Relaxed structures: amorphous As27Ge6Ga5Te62

A learned potential made each cell by melting and quenching, and set its density. DFT then relaxed only the atoms.

A cell of the glass (As22Ga4Ge5Te50), relaxed in r2SCAN-D3:
81
Lattice="13.9264 0 0 0 13.9264 0 0 0 13.9264" pbc="T T T"
Te 13.494 8.962 0.061
Te 6.511 9.218 0.1
Te 11.223 2.912 0.315
As 4.066 8.402 0.542
Te 5.552 13.397 0.514
Te 7.852 0.937 0.84
Te 0.821 0.382 1.093
Te 3.478 10.794 1.633
Te 13.122 4.765 1.659
Te 9.932 9.151 1.704
As 6.055 11.171 1.835
Te 3.536 2.758 2.124
Ge 5.695 4.21 2.109
As 8.274 7.147 2.083
As 7.307 2.285 3.071
Te 12.105 11.561 3.193
Te 9.816 5.34 3.263
Te 1.13 6.609 3.308
As 0.183 9.935 3.489
Te 13.867 13.658 3.634
As 5.802 0.505 4.023
Te 5.405 6.002 4.014
Te 9.678 2.074 4.292
As 12.951 7.914 4.361
Te 0.055 2.754 4.556
As 3.97 2.084 4.671
As 3.297 9.195 4.796
Te 7.46 10.103 4.913
Te 9.255 13.37 4.969
Te 4.585 11.48 5.252
Te 1.718 4.898 5.406
Te 10.188 9.16 5.35
Te 5.822 3.84 5.625
Ga 9.903 6.49 5.559
As 1.268 10.286 5.721
Te 6.93 0.087 6.388
As 0.163 8.251 6.585
Te 7.621 6.585 6.82
Te 4.23 7.968 6.949
Te 11.745 5.244 6.96
Ge 5.918 10.056 7.061
Te 12.605 12.195 7.21
Te 13.813 2.059 7.282
Te 1.205 13.517 7.578
As 9.621 3.987 7.902
As 3.28 3.679 7.986
Ge 10.442 9.27 8.03
Te 4.109 1.179 8.101
As 12.897 9.746 8.216
As 10.477 1.704 8.377
Te 2.651 10.764 8.809
Te 9.479 11.562 8.793
Ge 8.872 7.441 8.911
Ga 7.047 10.756 9.238
Te 8.003 1.35 9.445
Te 5.008 4.957 9.505
As 1.663 3.349 9.873
Te 0.036 6.991 9.876
As 2.48 1.049 10.331
Te 9.522 5.294 10.252
As 11.578 2.516 10.442
Te 6.942 8.392 10.357
Te 5.972 12.795 10.443
As 0.263 11.301 10.794
Te 13.268 0.617 11.09
As 3.898 11.015 11.07
As 3.356 4.369 11.464
Ga 0.737 8.911 11.524
Te 10.438 9.375 11.618
Te 9.421 2.097 11.878
Te 12.865 5.484 11.872
Te 3.289 8.269 11.909
Te 4.027 1.945 12.278
Ge 12.325 11.008 12.515
Te 1.996 12.095 12.613
Te 1.124 5.029 13.58
Te 5.857 5.24 13.624
As 11.12 7.797 13.61
Ga 12.537 0.72 13.674
Te 8.577 5.83 13.741
Te 10.808 12.676 13.756

A cell of the glass (As22Ga4Ge5Te51), relaxed in r2SCAN-D3:
82
Lattice="13.991 0 0 0 13.991 0 0 0 13.991" pbc="T T T"
Te 6.178 3.996 0.052
As 3.549 8.449 0.123
Te 6.078 0.146 0.836
Te 13.91 3.391 0.982
Te 8.01 12.254 1.48
Te 1.067 10.237 1.62
Te 11.397 10.733 1.621
Te 10.59 0.551 2.215
As 3.547 10.99 2.177
Te 6.288 7.067 2.295
As 11.908 8.283 2.351
Te 0.003 5.781 2.539
As 3.771 7.658 2.524
Ge 11.982 2.757 2.623
Te 9.947 4.459 2.572
Te 3.039 3.203 2.735
Te 3.052 13.452 2.974
Ge 2.43 5.631 3.477
Te 9.774 8.2 3.866
Te 0.178 8.695 3.859
As 13.366 12.961 3.941
Te 5.381 3.002 4.095
As 3.509 9.54 4.229
As 10.017 0.78 4.798
As 10.3 5.801 4.802
Te 13.199 2.88 4.964
Te 6.527 13.609 5.038
Te 5.898 9.462 5.223
Te 1.639 12.715 5.238
Te 11.96 11.125 5.294
Te 9.065 12.432 5.428
As 12.354 0.496 5.593
Te 7.837 5.747 5.8
Te 3.139 5.879 6.018
As 8.245 3.187 6.231
Te 4.196 2.602 6.588
As 13.564 6.41 6.59
Ga 5.72 11.678 6.652
Te 1.663 7.954 7.088
Te 9.945 9.018 7.358
Te 13.64 11.118 7.477
As 11.321 6.756 7.617
Ge 6.446 2.966 7.866
Te 0.042 4.199 8.029
Ga 12.86 13.596 7.951
Te 10.054 3.289 8.143
Te 3.546 11.983 8.106
Te 6.051 6.903 8.496
Te 7.381 11.16 8.736
Te 6.804 0.603 8.892
Te 0.689 0.944 9.21
Ga 9.144 1.404 9.716
As 6.411 4.594 9.739
Te 10.909 13.39 9.707
Ge 5.025 10.773 9.843
As 10.574 9.613 9.864
Te 12.104 7.42 10.031
Te 4.037 3.546 10.268
Te 4.46 8.271 10.411
Te 0.219 4.551 10.788
Te 0.211 11.093 10.803
As 8.509 8.698 10.944
Ga 12.742 0.932 10.978
Te 9.315 6.13 11
Te 11.795 3.352 11.354
Te 0.958 8.549 11.506
As 2.818 13.456 11.617
As 6.7 0.412 12.175
Te 8.93 1.82 12.324
Ge 5.105 2.336 12.349
Te 4.6 11.598 12.304
As 5.233 5.888 12.558
Te 8.837 11.788 12.834
As 1.128 12.255 12.964
As 11.442 9.99 13.077
Te 12.791 7.622 13.226
As 9.138 9.143 13.309
Te 13.267 0.037 13.393
Te 2.921 1.393 13.409
Te 2.69 6.058 13.374
Te 9.908 6.009 13.629
As 6.024 7.899 13.801

A cell of the glass (As22Ga4Ge5Te50), relaxed in r2SCAN-D3:
81
Lattice="13.9264 0 0 0 13.9264 0 0 0 13.9264" pbc="T T T"
As 11.119 2.555 0.328
Te 13.88 2.181 0.572
As 0.769 10.601 0.7
As 8.327 11.332 0.726
Te 4.14 5.865 0.768
As 10.449 12.626 0.754
As 7.392 1.414 0.929
Te 3.829 1.915 0.889
As 12.272 9.905 0.94
Te 4.516 9.9 1.214
Te 0.663 4.838 1.32
Ge 9.785 0.896 1.551
Te 7.706 7.578 1.918
Te 10.82 4.457 2.041
As 1.387 8.734 2.262
Te 4.351 13.515 2.306
Ga 4.74 3.874 2.415
As 5.131 7.627 2.4
As 12.889 7.986 2.444
Te 0.348 12.619 2.411
As 11.915 11.563 2.795
Te 7.555 11.912 3.245
Te 7.202 3.433 3.29
Ge 1.049 4.202 3.856
Ge 7.792 5.913 3.931
Te 10.04 0.637 4.108
Ga 11.313 2.897 4.081
Te 13.756 1.999 4.277
As 1.314 9.943 4.488
Te 3.456 4.07 4.687
Te 12.58 9.437 4.682
Te 8.874 10.011 4.809
Te 4.438 10.146 4.804
Te 3.164 13.86 4.796
Te 10.131 6.52 4.953
Te 2.675 7.847 5.405
Te 0.036 6.04 5.514
Ga 6.625 8.937 5.674
As 5.408 0.925 5.828
Te 6.019 6.419 5.75
Te 10.483 4.101 6.255
Te 6.788 12.826 6.841
As 13.501 4.28 7.473
Te 10.164 1.123 7.632
Ge 1.957 11.15 7.58
Te 1.181 13.761 7.562
As 4.483 2.046 7.832
Te 13.543 9.882 7.938
Te 11.537 12.657 7.922
Te 6.614 9.481 8.548
Te 8.09 5.431 8.736
As 3.441 0.055 8.894
Te 1.934 3.952 8.938
Te 4.121 8.024 8.856
As 10.613 8.701 9.035
As 6.69 2.056 9.076
Te 9.462 11.097 9.124
Te 12.631 6.027 9.182
Te 6.815 13.415 9.559
Ge 8.38 7.77 9.699
Ga 10.391 4.805 9.757
Te 10.364 2.217 10.212
Te 3 10.892 10.319
As 13.32 10.638 10.491
As 0.121 1.263 10.551
As 2.599 1.188 10.965
Te 1.194 8.93 11.349
As 11.254 9.426 11.343
Te 5.588 2.674 11.41
Te 4.605 7.12 11.443
Te 1.732 4.775 11.587
As 13.547 3.263 12.027
Te 10.612 13.448 12.209
Te 10.335 5.657 12.394
Te 8.257 7.559 12.389
Te 2.76 12.894 12.395
Te 13.479 13.403 12.489
Te 12.557 7.438 12.608
Te 5.629 9.484 12.585
Te 7.66 3.377 13.084
Te 6.98 13.115 13.316

A cell of the glass (As22Ga4Ge5Te51), relaxed in r2SCAN-D3:
82
Lattice="13.991 0 0 0 13.991 0 0 0 13.991" pbc="T T T"
Ge 1.572 12.943 0.21
Ge 4.897 8.862 0.251
As 1.099 6.342 0.404
Te 11.527 1.048 0.467
Ge 9.04 2.07 0.578
Te 13.46 11.46 0.703
As 0.587 1.07 0.928
Te 6.97 0.572 1.113
Te 2.724 4.52 1.391
Te 3.778 12.218 1.414
As 7.012 8.535 1.484
Te 2.822 8.584 1.8
Te 6.585 6.122 2.27
Te 11.428 9.228 2.28
Ga 4.049 6.439 2.744
Te 9.485 3.445 2.793
As 2.658 1.252 3.499
Te 12.731 2.448 3.641
Te 13.306 6.009 3.643
Te 9.71 7.569 3.613
Te 10.503 12.82 3.594
Ga 1.564 4.674 3.914
As 13.229 10.23 3.875
Te 1.812 12.775 3.862
Te 7.154 11.606 4.025
As 4.938 10.2 4.257
As 8.168 1.769 4.364
As 1.04 2.494 4.899
Ga 8.383 9.439 4.938
Te 6.157 3.379 4.96
Te 0.343 8.17 5.048
Ga 11.47 0.701 5.158
Te 3.502 5.802 5.185
Te 4.628 1.012 5.372
Ge 11.644 11.378 5.427
As 3.731 11.945 5.674
Te 6.141 8.339 5.828
Te 8.296 5.63 6.088
Te 9.69 2.132 6.496
Te 12.915 13.222 6.793
Te 10.055 9.94 6.94
Te 1.776 10.842 7.114
As 10.674 6.455 7.227
Te 12.214 4.221 7.255
As 0.43 5.626 7.327
As 5.954 11.81 7.432
Te 2.697 2.345 7.494
Te 7.685 13.765 7.533
Te 3.163 8.672 8.04
Te 13.301 7.894 8.149
As 7.611 4.729 8.479
Te 7.17 9.615 8.559
Te 5.319 5.971 8.752
Te 4.9 2.039 9.306
As 9.585 12.807 9.25
Te 1.476 4.275 9.415
Te 9.459 6.276 9.597
Te 12.502 11.119 9.648
Te 4.518 12.258 9.554
Te 13.095 1.35 9.673
As 4.721 9.655 9.925
As 4.134 4.28 10.396
Te 10.711 2.515 10.505
Te 8.253 11.165 10.741
Te 12.627 7.189 10.842
Ge 13.041 13.198 11.169
As 9.476 0.351 11.267
As 11.746 9.548 11.637
Te 1.66 12.854 11.589
Te 1.826 9.408 11.884
As 2.145 6.773 12.127
Te 4.737 6.968 12.503
As 8.569 3.643 12.614
Te 5.718 1.004 12.665
Te 1.049 2.267 12.7
As 11.088 13.121 12.704
Te 5.923 3.788 12.912
Te 5.164 11.249 13.143
Te 8.447 8.075 13.233
As 13.618 9.242 13.247
Te 13.43 4.406 13.303
Te 9.696 5.74 13.81

A cell of the glass (As22Ga4Ge5Te50), relaxed in r2SCAN-D3:
81
Lattice="13.9264 0 0 0 13.9264 0 0 0 13.9264" pbc="T T T"
As 8.078 8.658 0.119
Te 10.421 1.781 0.264
As 4.654 10.229 0.478
Te 4.737 2.389 0.586
Te 6.506 12.099 0.668
Ge 2.215 1.519 0.828
Ge 1.503 5.302 1.184
As 13.432 13.389 1.386
Te 13.909 7.387 1.617
Te 12.657 10.922 1.772
Ga 5.277 6.688 1.977
Te 9.969 11.403 1.999
Te 0.335 3.077 2.093
Te 2.071 13.193 2.143
Te 7.421 5.125 2.601
Te 5.223 9.152 2.799
Te 3.348 5.225 3.025
As 10.612 7.587 3.083
Te 8.207 1.245 3.37
Te 10.712 2.648 3.353
Ge 4.599 2.285 3.469
Te 5.242 13.545 3.685
Te 12.436 5.832 4.008
As 6.799 3.222 4.355
Te 8.483 7.146 4.523
As 11.53 9.258 4.728
Te 1.186 9.244 4.781
Te 10.863 12.661 4.923
Te 2.936 2.113 5.818
Te 11.97 2.13 5.83
Te 1.246 4.985 5.795
As 13.25 7.678 5.761
Te 8.553 11.522 5.761
As 2.486 12.059 5.822
As 0.554 13.698 6.06
As 4.317 13.746 6.125
As 3.158 8.078 6.226
Te 5.084 9.825 6.481
Te 9.675 9.05 6.581
As 8.686 4.569 6.901
Te 5.015 5.081 6.915
Te 8.442 0.751 7.339
Te 12.575 12.213 7.35
As 7.13 6.335 7.692
Ge 12.092 3.512 8.046
As 3.16 11.187 8.047
As 1.878 9.059 8.128
As 5.671 2.822 8.206
Te 10.679 5.711 8.191
Te 1.466 0.892 8.253
Te 0.699 4.308 8.352
Ga 10.533 13.72 8.617
As 8.126 2.989 8.699
Te 6.71 11.547 9.448
Te 0.897 12.27 9.57
As 6.26 0.174 9.749
Te 9.465 11.449 9.734
Te 11.699 1.744 9.977
Te 13.193 7.499 10.084
Te 3.434 8.25 10.118
Te 6.984 5.83 10.306
Te 5.07 3.799 10.527
Te 12.625 10.384 10.753
Te 3.941 13.824 11.178
Ge 1.4 7.478 11.507
Te 7.896 0.505 11.855
Te 11.673 12.872 12.006
As 9.287 7.495 12.204
Te 0.845 1.46 12.393
Te 1.823 4.938 12.43
Te 8.673 3.286 12.599
Te 12.654 5.089 12.577
As 5.994 8.943 12.744
Te 11.339 9.043 12.935
As 0.154 12.878 12.99
Ga 5.596 0.163 13.144
Te 5.281 6.498 13.301
As 9.283 10.753 13.399
Ga 12.806 2.787 13.707
Te 1.547 8.845 13.703
Te 10.042 5.595 13.827

A cell of the glass (As22Ga4Ge5Te51), relaxed in r2SCAN-D3:
82
Lattice="13.991 0 0 0 13.991 0 0 0 13.991" pbc="T T T"
Te 4.954 4.601 0.45
Te 2.511 10.3 0.802
As 6.989 0.772 0.91
Te 0.572 3.427 0.941
Ge 4.876 13.5 1.229
As 9.013 8.402 1.293
As 1.759 1.233 1.82
Te 6.617 9.374 1.933
Te -0.001 13.154 1.921
Ga 10.399 2.618 2.074
As 12.927 8.736 2.3
Te 11.565 6.446 2.447
Te 10.002 13.976 2.48
Te 8.224 3.98 2.611
Te 11.287 10.749 2.671
Te 1.632 6.269 3.256
Te 12.595 2.956 3.403
Te 3.344 9.958 3.482
As 4.22 13.425 3.612
Ga 12.37 0.389 3.68
Te 4.811 1.946 3.853
Te 4.125 5.586 4.251
Te 6.53 12.366 4.462
Te 8.379 0.335 4.789
Te 13.398 9.078 4.847
As 1.886 8.251 4.923
As 2.457 2.392 5.014
Ge 8.549 4.871 5.038
Te 7.485 7.281 4.972
As 9.842 8.473 5.245
As 1.291 12.884 5.549
As 8.637 10.555 5.847
Te 10.985 5.289 5.871
Te 12.883 13.769 6.128
As 3.228 4.259 6.444
Te 0.693 5.16 6.392
Te 4.993 9.721 6.579
As 2.214 0.793 6.901
Te 7.059 4.074 6.999
As 4.577 0.136 7.217
As 7.93 1.634 7.527
Te 10.648 11.053 7.465
Te 1.459 11.222 7.582
As 10.175 8.451 7.737
As 7.329 9.548 7.756
Ge 4.004 11.775 7.822
As 10.416 1.704 7.919
Ge 11.047 4.067 8.172
Te 12.572 7.714 8.353
As 4.415 6.7 8.604
Te 13.639 3.916 8.723
Te 7.626 11.838 9.027
Te 1.959 7.47 9.227
Te 2.848 2.86 9.346
As 4.555 0.732 9.671
Te 13.282 0.088 9.875
Te 7.053 1.503 9.975
Te 9.594 5.121 10.047
Te 5.087 11.699 10.212
As 10.805 0.961 10.288
Te 4.657 4.774 10.343
Ga 11.443 6.926 10.576
Te 5.561 7.981 10.616
Te 11.634 11.069 10.668
Te 9.8 8.934 11.28
Ge 3.035 8.406 11.412
As 12.013 2.837 11.48
Te 2.098 10.898 11.504
As 13.726 1.176 12.237
Te 13.022 6.277 12.505
Te 13.522 10.396 12.589
Te 2.59 4.287 13.063
Te 7.64 13.044 13.053
Te 6.305 2.615 13.156
Te 8.501 6.768 13.351
Te 10.226 3.194 13.451
Te 2.963 0.362 13.639
Ga 10.935 5.8 13.904
Te 2.595 7.519 13.867
Te 10.433 10.234 13.943
Te 12.176 13.836 13.902
Te 5.564 11.135 13.972
